Relaxed structures from a DFT study of gaseous NCO; name: the neutral radical of the isocyanato ligand

They can include metastable forms and fragments. An ion may have rearranged or come apart. Learned potentials proposed many of the starting structures.

The neutral form of the molecule with SMILES [N]=C=O (1 C, 1 N and 1 O atoms, doublet), relaxed in ωB97X-D3(BJ):
3
pbc="F F F"
N 1.189 0.207 0
C -0.017 -0.003 0
O -1.172 -0.204 0

The cation of the molecule with SMILES [N]=C=O (1 C, 1 N and 1 O atoms, charge +1, triplet), relaxed in ωB97X-D3(BJ):
3
pbc="F F F"
N 1.142 0.545 -0.004
C -0.064 -0.03 0
O -1.078 -0.515 0.004

The anion of the molecule with SMILES [N]=C=O (1 C, 1 N and 1 O atoms, charge -1, singlet), relaxed in ωB97X-D3(BJ):
3
pbc="F F F"
N 1.177 0.228 0.006
C 0.013 0.003 0
O -1.19 -0.23 -0.005
